Relaxed surfaces of La4RhTe3 (P2/c)

Miller indices refer to the conventional cell with roughly a = 8.0 Å, b = 9.1 Å, c = 7.6 Å, beta = 108.9°. A slab's termination, or an adsorbate's site, needn't be the most stable one. Unless it was free, the lattice is the bulk crystal's, which may come from another functional.

A (121) slab (32 La, 8 Rh and 24 Te atoms, net moment 3.1 μB), relaxed in r2SCAN+rVV10:
64
Lattice="12.6805 0 0 -0.4235 12.8402 0 0 0 25.7984" pbc="T T F"
Te 8.113 0.044 7.865
Te 11.211 3.247 7.881
Te 7.875 6.441 7.947
Te 10.937 9.689 7.886
La 7.268 9.627 8.116
Te 1.782 0.088 8.177
Te 4.869 3.213 8.167
La 1.724 3.806 8.18
La 4.489 6.642 8.217
La 1.761 9.467 8.194
La 4.495 12.623 8.208
La 11.316 0.015 8.253
Rh 1.675 6.377 8.292
Rh 4.655 9.636 8.292
La 11.254 6.503 8.558
La 8.017 3.265 8.707
La 8.225 0.187 11.232
La 8.204 6.392 11.229
La 1.421 6.47 11.197
Rh 11.124 6.467 11.236
La 11.049 9.514 11.189
La 4.698 9.657 11.193
Te 5.046 0.038 11.329
Te 1.741 3.256 11.315
Rh 8.099 3.27 11.292
La 11.024 3.358 11.253
Te 7.867 9.72 11.279
Te 4.81 6.464 11.368
Te 1.532 9.711 11.366
Te 10.969 12.833 11.354
La 5.12 3.267 11.618
La 1.883 0.066 11.65
La 11.221 6.47 14.148
La 7.984 3.27 14.181
Te 8.294 0.072 14.43
Te 1.712 6.543 14.445
Te 11.149 9.665 14.433
La 2.08 3.178 14.546
Rh 5.005 3.267 14.506
Te 11.363 3.28 14.484
Te 8.058 6.498 14.47
Te 4.813 9.656 14.519
Rh 1.979 0.069 14.562
La 4.9 0.144 14.569
La 11.683 0.066 14.602
La 4.879 6.349 14.566
La 7.982 9.719 14.605
La 1.632 9.862 14.61
La 5.087 3.271 17.092
La 1.85 0.033 17.241
Rh 11.429 0.159 17.506
La 1.788 6.521 17.545
Rh 8.026 9.74 17.506
La 11.38 2.73 17.619
Te 8.235 3.323 17.631
Te 11.322 6.448 17.622
La 8.185 6.753 17.591
La 10.919 9.909 17.604
La 8.191 12.734 17.582
La 5.412 9.749 17.682
Te 5.229 0.095 17.852
Te 1.893 3.289 17.918
Te 4.991 6.492 17.934
Te 1.744 9.687 17.912

A (10-1) slab (16 La, 4 Rh and 12 Te atoms, net moment 0.8 μB), relaxed in r2SCAN+rVV10:
32
Lattice="9.0619 0 0 0 9.1067 0 0 0 25.8352" pbc="T T F"
Te 7.954 3.439 7.937
Te 3.484 3.379 8.001
Te 3.413 7.968 8.134
La 5.976 0.835 8.199
La 0.704 6.156 8.168
La 5.718 5.762 8.261
Rh 7.926 7.902 8.353
La 1.112 1.1 8.704
La 3.169 3.214 11.238
La 7.97 8.044 11.181
Te 5.582 1.096 11.338
Rh 1.064 1.165 11.335
La 7.955 3.252 11.295
Te 1.051 5.629 11.317
Te 5.563 5.61 11.367
La 3.215 8.023 11.704
La 1.019 1.084 14.131
Te 3.183 3.478 14.519
Te 7.734 3.497 14.468
La 5.341 5.855 14.54
Rh 3.171 7.941 14.501
Te 7.714 8.011 14.497
La 1.065 5.893 14.598
La 5.326 1.063 14.655
La 3.122 8.006 17.132
Rh 5.371 1.204 17.482
La 7.579 3.345 17.574
La 7.32 8.271 17.636
Te 0.821 1.138 17.701
La 3.531 2.95 17.667
Te 0.751 5.727 17.834
Te 5.343 5.667 17.898

A (011) slab (16 La, 4 Rh and 12 Te atoms, net moment 1.4 μB), relaxed in r2SCAN+rVV10:
32
Lattice="7.9632 0 0 2.47 11.6135 0 0 0 25.5019" pbc="T T F"
Te 8.594 3.861 7.617
Te 5.744 9.621 7.702
La 1.432 0.663 8.066
La 7.44 6.909 8.371
La 6.183 2.559 9.278
Te 4.768 5.604 9.295
Rh 9.945 11.482 9.328
La 3.119 8.617 9.436
La 7.482 10.303 10.415
Te 3.366 1.613 10.535
La 1.976 4.649 10.499
Rh 8.622 7.406 10.552
La 0.722 0.426 11.975
Te 7.41 3.365 12.059
Te 4.669 9.195 12.112
La 6.26 6.391 12.282
La 1.703 7.891 13.22
Te 3.295 5.087 13.39
Te 8.516 10.917 13.443
La 4.771 2.242 13.527
Te 2.128 1.055 14.967
Rh 7.304 6.875 14.95
La 5.987 9.632 15.003
La 8.444 3.979 15.087
La 4.844 5.665 16.066
La 7.274 0.109 16.224
Rh 5.981 2.8 16.173
Te 3.195 8.678 16.207
La 8.487 7.373 17.131
La 4.062 2.006 17.436
Te 2.219 4.661 17.8
Te 7.333 10.421 17.885

A (111) slab (24 La, 6 Rh and 18 Te atoms, net moment 2.2 μB), relaxed in r2SCAN+rVV10:
48
Lattice="11.8733 0 0 5.3281 10.8607 0 0 0 26.8651" pbc="T T F"
Te 5.686 1.432 7.743
La 3.76 4.337 8.039
Rh 14.318 6.342 8.055
La 12.819 9.49 8.296
Te 10.113 7.818 8.636
Te 1.479 2.344 8.965
La 12.002 5.23 8.978
La 8.745 10.691 9.477
Te 5.983 8.916 9.614
Te 9.326 3.572 9.97
La 10.724 0.682 10.073
La 7.719 6.288 10.106
La 15.145 7.466 10.741
Rh 13.623 10.001 10.749
La 6.714 1.649 10.804
Te 5.087 4.62 10.907
La 11.053 8.582 11.824
Rh 4.143 0.205 11.934
Te 12.742 5.636 11.965
La 2.678 2.789 12.24
La 6.963 9.396 12.82
Te 11.794 1.216 12.982
Te 8.55 6.67 13.062
La 10.269 4.003 13.223
La 14.438 10.392 13.642
Te 4.283 7.725 13.803
Te 7.585 2.319 13.883
La 5.87 4.999 14.045
La 4.828 0.745 14.625
Rh 3.362 3.33 14.931
Te 11.965 8.759 14.9
La 13.654 5.813 15.041
Te 7.746 9.775 15.958
La 12.665 1.885 16.061
Rh 11.084 4.394 16.116
La 9.562 6.929 16.124
La 8.655 2.853 16.792
La 5.115 8.107 16.759
Te 15.381 10.823 16.895
Te 6.851 5.479 17.251
La 4.088 3.704 17.388
Te 6.027 1.19 17.9
La 12.705 9.165 17.887
Te 14.594 6.577 18.23
La 11.888 4.905 18.569
Rh 10.389 8.053 18.811
La 9.074 10.058 18.826
Te 1.819 2.102 19.122

A (120) slab (24 La, 6 Rh and 18 Te atoms, net moment 1.5 μB), relaxed in r2SCAN+rVV10:
48
Lattice="7.6186 0 0 2.4551 17.6046 0 0 0 27.0705" pbc="T T F"
La 9.032 15.63 8.012
La 2.969 12.097 8.266
Te 1.748 9.165 8.501
Te 3.161 4.673 8.643
Te 4.398 0.117 8.826
Rh 8.144 13.508 8.814
La 8.377 6.371 9.596
La 6.866 11.016 9.701
La 5.599 14.784 9.732
La 2.235 2 10.16
Te 7.043 3.543 10.449
Rh 4.331 12.301 10.631
Te 2.998 16.788 10.594
Te 5.809 7.958 10.651
La 3.253 9.753 11.379
La 4.463 5.072 11.497
La 9.492 13.843 11.472
La 5.576 0.888 11.905
Te 1.944 6.804 12.48
Rh 3.167 2.346 12.591
Te 8.206 11.126 12.627
Te 6.79 15.56 12.638
La 5.492 12.719 13.331
La 0.837 3.734 13.438
La 4.073 17.342 13.632
La 7.037 8.357 13.739
Te 5.739 5.517 14.433
Te 4.323 9.951 14.444
Rh 6.906 1.126 14.479
Te 2.966 14.273 14.591
La 4.498 2.584 15.165
La 3.037 7.234 15.599
La 8.066 16.005 15.573
La 1.658 11.324 15.692
Rh 8.198 8.776 16.44
Te 6.72 13.119 16.419
Te 1.912 4.289 16.476
Te 5.486 17.534 16.621
La 0.22 1.473 16.91
La 6.93 6.293 17.338
La 5.663 10.061 17.369
La 4.151 14.706 17.475
Te 5.675 3.356 18.244
Rh 4.385 7.569 18.257
Te 9.368 16.404 18.427
Te 3.163 11.912 18.569
La 1.941 8.979 18.804
La 3.497 5.446 19.058

A (221) slab (40 La, 10 Rh and 30 Te atoms, net moment 2.3 μB), relaxed in r2SCAN+rVV10:
80
Lattice="12.0973 0 0 -3.6036 17.3815 0 0 0 28.0434" pbc="T T F"
Te 8.541 3.026 7.762
Te 6.867 11.219 7.978
La 8.908 13.547 8.528
La 9.614 9.808 8.72
Te -2.135 16.683 8.77
Te 0.633 3.667 8.896
La 10.747 1.139 9.022
La 10.032 5.565 9.019
Rh -1.182 12.266 9.251
Rh -0.35 8.002 9.385
La 0.369 14.735 9.691
La 3.146 1.9 9.819
La 1.91 6.507 9.767
La 1.063 10.585 9.785
Te 5.765 0.134 10.086
Te 3.098 13.202 10.13
Te 4.691 4.581 10.382
Te 3.89 8.86 10.368
La 7.65 2.952 10.796
La 6.614 7.045 10.982
La 5.61 11.436 10.994
La 4.778 15.922 11.247
Te 7.433 14.041 11.376
Rh 10.112 0.975 11.455
Rh 9.161 5.353 11.523
Te 8.244 9.708 11.65
La -1.281 7.763 12.005
La -3.002 16.674 12.035
La -0.457 3.397 12.056
La -2.04 12.286 12.167
Te 2.452 1.764 12.837
Te 1.421 6.173 12.841
Te -0.293 14.857 12.776
Te 0.522 10.526 12.9
La 1.748 17.223 13.37
La 2.617 13.125 13.481
La 3.19 8.961 13.738
La 3.957 4.438 13.785
Rh 4.017 15.715 13.948
Te 6.685 2.698 13.979
Te 5.801 7.036 14.065
Rh 4.866 11.401 14.095
La 9.296 0.773 14.306
La 8.53 5.296 14.259
La 6.266 13.991 14.562
La 7.135 9.892 14.673
Te 8.36 16.59 15.143
Te 11.065 3.562 15.202
Te 10.035 7.97 15.207
Te 9.175 12.259 15.267
La -1.175 14.83 15.877
La 1.67 1.971 16.038
La 0.846 6.337 15.988
La -0.213 10.442 16.008
Te 4.243 0.026 16.393
Rh 3.325 4.381 16.521
Rh 2.374 8.76 16.589
Te 1.45 13.075 16.668
La 4.104 11.194 16.796
La 3.273 15.679 17.05
La 5.873 2.689 17.062
La 4.836 6.782 17.247
Te 8.596 0.874 17.675
Te 7.796 5.153 17.662
Te 5.785 13.914 17.913
Te 6.721 9.6 17.957
La 9.341 7.834 18.225
La 10.577 3.228 18.276
La 7.82 16.531 18.258
La 8.514 12.38 18.352
Rh 0.739 1.732 18.658
Rh -2.033 14.85 18.792
La 2.454 4.169 19.024
La 1.74 8.595 19.021
Te -0.244 6.067 19.148
Te -1.08 10.432 19.274
La -0.731 17.308 19.323
La -0.026 13.568 19.515
Te 2.016 15.897 20.065
Te 3.946 6.709 20.281

A (010) slab (16 La, 4 Rh and 12 Te atoms, net moment 1.6 μB), relaxed in r2SCAN+rVV10:
32
Lattice="7.6186 0 0 -2.5817 7.5331 0 0 0 31.7168" pbc="T T F"
Te 1.905 0 7.667
Te 4.423 3.767 7.934
La 6.837 1.706 8.273
La 2.01 5.827 8.273
Rh 5.714 0 10.141
La 3.298 1.597 10.22
Te 0.614 3.767 10.186
La 5.548 5.936 10.22
Rh 1.905 0 12.446
La -0.445 1.599 12.365
Te 4.423 3.767 12.383
La 1.673 5.934 12.365
La 3.063 1.777 14.48
La -1.836 5.756 14.48
Te 5.714 0 14.791
Te 0.614 3.767 14.8
Te 1.905 0 16.926
Te 4.423 3.767 16.917
La 6.873 1.777 17.237
La 1.974 5.756 17.237
Rh 5.714 0 19.271
Te 0.614 3.767 19.334
La 3.364 1.599 19.352
La 5.482 5.934 19.352
La -0.511 1.597 21.496
Te 4.423 3.767 21.53
La 1.738 5.936 21.496
Rh 1.905 0 21.576
La 3.027 1.706 23.444
La -1.8 5.827 23.444
Te 0.614 3.767 23.782
Te 5.714 0 24.05

A (221) slab (40 La, 10 Rh and 30 Te atoms, net moment 4.4 μB), relaxed in r2SCAN+rVV10:
80
Lattice="12.0973 0 0 -3.6036 17.3815 0 0 0 28.1445" pbc="T T F"
Te 8.528 3.097 7.803
Te 6.07 15.534 8.098
La 9.792 9.637 8.731
La 8.759 13.884 8.685
La 10.696 1.027 8.913
Te 0.616 3.705 8.918
Te -2.031 16.77 8.902
La 10.014 5.6 9.067
Rh -0.398 8.146 9.342
Rh -1.367 12.41 9.272
La 1.946 6.51 9.826
La 1.02 10.666 9.8
La 0.397 14.802 9.757
La 3.148 1.982 9.852
Te 5.753 0.203 10.163
Te 3.096 13.2 10.237
Te 4.695 4.64 10.412
Te 3.899 8.932 10.462
La 7.644 2.985 10.818
La 6.598 7.065 11.061
La 4.874 15.973 11.137
Rh 10.108 1.034 11.542
Rh 9.137 5.364 11.579
Te 8.187 9.765 11.581
Te 7.444 14.003 11.597
La 5.416 11.466 11.672
La -0.504 3.383 12.06
La -1.318 7.755 12.077
La -2.011 12.275 12.119
La -3.032 16.734 12.109
Te -0.387 14.906 12.839
Te 2.415 1.832 12.871
Te 1.391 6.184 12.894
Te 0.519 10.501 12.922
La 1.561 17.362 13.373
La 2.434 13.216 13.459
La 3.97 4.476 13.793
La 3.184 8.932 13.872
Te 6.669 2.7 13.997
Rh 4.034 15.7 13.961
Te 5.818 7.034 14.147
Rh 4.849 11.416 14.183
La 9.303 0.802 14.273
La 8.517 5.258 14.352
La 6.449 13.9 14.685
La 7.322 9.754 14.772
Te 8.363 16.614 15.223
Te 11.095 3.551 15.25
Te 10.072 7.902 15.273
Te 9.27 12.21 15.306
La -0.183 10.381 16.036
La -1.203 14.84 16.026
La 1.707 1.979 16.068
La 0.893 6.351 16.084
Te 1.439 13.113 16.547
La 3.467 15.65 16.473
Rh 3.35 4.37 16.566
Rh 2.379 8.701 16.602
Te 0.696 17.351 16.564
La 4.009 11.143 17.007
La 5.888 2.669 17.084
La 4.842 6.749 17.327
Te 8.588 0.802 17.682
Te 7.791 5.094 17.732
Te 5.787 13.916 17.907
Te 6.734 9.531 17.982
La 10.54 3.224 18.319
La 9.338 7.753 18.292
La 7.863 16.45 18.345
La 8.486 12.314 18.388
Rh 0.787 1.588 18.802
Rh -1.847 14.705 18.872
La 2.472 4.134 19.077
Te -0.227 6.029 19.226
La 1.791 8.707 19.231
Te -1.184 10.346 19.243
La 2.694 0.097 19.414
La 0.124 13.232 19.46
Te 2.813 11.581 20.046
Te 3.959 6.637 20.341

A (110) slab (16 La, 4 Rh and 12 Te atoms, net moment 0.8 μB), relaxed in r2SCAN+rVV10:
32
Lattice="7.6186 0 0 -2.5817 11.8186 0 0 0 26.2514" pbc="T T F"
Te -0.734 7.547 7.79
Te 4.166 1.573 7.919
La 0.576 10.425 8.288
La 5.21 4.677 8.431
La 4.411 8.387 9.642
Te -1.951 11.499 9.563
La 1.628 2.973 9.698
Rh 3.221 5.633 9.656
La 0.653 6.576 10.714
La 5.809 1.336 10.799
Rh -0.659 3.914 10.822
Te 1.929 9.852 11.008
La 4.529 5.064 12.113
Te 3.165 2.121 12.46
Te 5.685 8.054 12.488
La -0.637 10.969 12.566
La 0.51 3.435 13.686
Te 6.909 0.465 13.791
Te 1.807 6.351 13.763
La 2.963 9.341 14.138
Te 5.563 4.553 15.244
Rh 0.532 10.491 15.43
La 4.265 1.25 15.452
La -0.78 7.828 15.538
La 3.081 6.018 16.609
Rh 4.271 8.772 16.595
La -1.755 11.431 16.553
Te 1.825 2.906 16.688
La 2.282 9.728 17.82
La -0.702 3.98 17.964
Te 5.907 1.013 18.332
Te 0.608 6.857 18.462

A (21-2) slab (32 La, 8 Rh and 24 Te atoms, net moment 0.5 μB), relaxed in r2SCAN+rVV10:
64
Lattice="9.0619 0 0 -4.2346 19.2831 0 0 0 27.6198" pbc="T T F"
La 2.951 7.46 7.962
Te 5.67 9.079 8.225
Rh 1.404 9.284 8.413
Te 3.059 1.714 8.791
La 1.163 18.823 8.825
Te 7.436 1.977 8.933
La -1.117 11.081 9.049
La 3.266 11.102 8.981
Te 1.063 13.471 9.371
Te 5.664 13.459 9.477
La 0.917 3.881 9.817
La 4.98 4.182 9.826
Rh 3.102 5.932 10.407
Te 7.661 5.912 10.516
La -1.109 15.639 10.463
La 3.232 15.471 10.888
Te -3.497 17.694 11.038
Rh 1.039 17.804 11.042
La 1.129 7.886 11.064
La 5.379 7.91 11.543
La 3.073 0.471 11.812
La 7.48 0.53 11.823
Te -1.265 10.26 12.019
Te 3.184 10.255 12
La 5.385 12.512 12.613
Te 0.776 2.726 12.727
Te 5.243 2.73 12.68
La 1.138 12.656 12.673
La 3.188 5.142 13.375
Te -1.335 14.573 13.404
Rh 3.184 14.56 13.366
La 7.459 4.845 13.834
La 1.01 16.8 13.786
Te 0.742 7.071 14.215
La 5.281 16.502 14.245
Rh 5.285 7.085 14.253
La -1.731 8.988 14.947
Te -1.368 18.918 14.892
Te 3.226 18.914 14.94
La 3.084 9.132 15.007
Te 0.672 11.384 15.601
Te 5.285 11.39 15.62
La 5.224 1.831 15.797
La 0.569 1.89 15.808
La 3.09 13.734 16.077
Rh 7.431 3.84 16.578
Te 2.904 3.95 16.582
La -1.722 13.758 16.556
La 5.237 6.174 16.732
Te 0.809 15.732 17.103
La 0.516 6.005 17.157
Rh 5.367 15.712 17.212
La 3.49 17.462 17.794
La -1.51 17.764 17.803
Te 2.805 8.185 18.143
Te -1.656 8.173 18.249
La 5.204 10.542 18.639
La 0.524 10.564 18.57
Te 5.268 0.384 18.687
Te 0.583 0.647 18.829
La 7.306 2.821 18.795
Rh -1.996 12.36 19.207
Te 2.799 12.565 19.395
La 5.518 14.184 19.657

A (021) slab (24 La, 6 Rh and 18 Te atoms, net moment 2.1 μB), relaxed in r2SCAN+rVV10:
48
Lattice="7.9632 0 0 -3.0232 17.0499 0 0 0 28.5943" pbc="T T F"
La 4.601 0.135 8.075
Te 3.186 2.83 8.407
Te -0.992 15.653 8.675
La 1.404 5.146 9.676
La 0.506 1.356 9.794
La 4.213 14.62 9.84
Te 0.633 8.21 10.226
Te 1.867 12.516 10.294
Rh 3.007 16.859 10.48
Rh -0.545 3.96 10.596
La 4.934 2.316 11.268
La 6.17 6.463 11.364
La 0.696 15.283 11.669
La -0.435 10.892 11.823
Te 4.749 9.362 12.209
Te 3.381 5.129 12.267
Te -2.138 13.636 12.42
Te 2.095 0.878 12.52
La 2.042 7.987 13.188
La 0.712 3.639 13.321
La 2.94 12.046 13.341
La 4.125 16.286 13.419
Rh 0.672 10.642 14.186
Te 6.046 2.095 14.337
Te -0.552 6.404 14.257
Rh 1.798 14.907 14.408
La 6.308 9.263 15.175
La 4.781 4.86 15.274
La -0.47 13.503 15.253
La 3.452 0.512 15.406
Te 3.398 7.621 16.074
Te 4.608 11.913 16.174
Te 2.113 3.37 16.327
Te -2.279 16.187 16.385
La 2.905 14.657 16.771
La 1.774 10.266 16.926
La 7.286 2.036 17.231
La 0.559 6.183 17.327
Rh 6.038 4.539 17.998
Rh -0.537 8.69 18.114
Te 0.603 13.033 18.3
Te 4.86 0.289 18.368
La 4.987 7.143 18.801
La -1.743 10.929 18.754
La 4.089 3.353 18.918
Te 3.462 9.896 19.919
Te 2.307 5.669 20.187
La 0.892 8.364 20.52
